Relaxed crystal structures

CaCoSi3 (I4mm), relaxed in r2SCAN:
{"group": "I4mm", "cell": {"a": 4.025, "c": 9.685}, "sites": [["Ca", "2a", 0, 0, 0], ["Co", "2a", 0, 0, 0.6502], ["Si", "2a", 0, 0, 0.4199], ["Si", "4b", 0, 0.5, 0.2526]]}

CaCo2Si5 (P4mm), relaxed in r2SCAN:
{"group": "P4mm", "cell": {"a": 3.938, "c": 7.457}, "sites": [["Ca", "1a", 0, 0, 0], ["Co", "1a", 0, 0, 0.5092], ["Co", "1b", 0.5, 0.5, 0.1692], ["Si", "2c", 0.5, 0, 0.3245], ["Si", "2c", 0.5, 0, 0.6634], ["Si", "1b", 0.5, 0.5, 0.8697]]}

CoAlSi (P4mm), relaxed in r2SCAN:
{"group": "P4mm", "cell": {"a": 2.731, "c": 5.374}, "sites": [["Co", "1a", 0, 0, 0], ["Si", "1b", 0.5, 0.5, 0.2473], ["Al", "1b", 0.5, 0.5, 0.7117]]}

CoAlSi (P4/nmm), relaxed in r2SCAN:
{"group": "P4/nmm", "origin": 1, "cell": {"a": 3.829, "c": 5.412}, "sites": [["Co", "2a", 0, 0, 0], ["Si", "2c", 0, 0.5, 0.2471], ["Al", "2c", 0, 0.5, 0.7078]]}

CoAlSi2 (I-4m2), relaxed in r2SCAN:
{"group": "I-4m2", "cell": {"a": 3.806, "c": 15.705}, "sites": [["Si", "2a", 0, 0, 0], ["Si", "2b", 0, 0, 0.5], ["Co", "4f", 0, 0.5, 0.0842], ["Si", "4e", 0, 0, 0.1618], ["Al", "4e", 0, 0, 0.3214]]}

Co2Al3Si3 (I-4m2), relaxed in r2SCAN:
{"group": "I-4m2", "cell": {"a": 3.862, "c": 15.772}, "sites": [["Al", "2a", 0, 0, 0], ["Si", "2b", 0, 0, 0.5], ["Co", "4f", 0, 0.5, 0.0912], ["Si", "4e", 0, 0, 0.1623], ["Al", "4e", 0, 0, 0.3215]]}
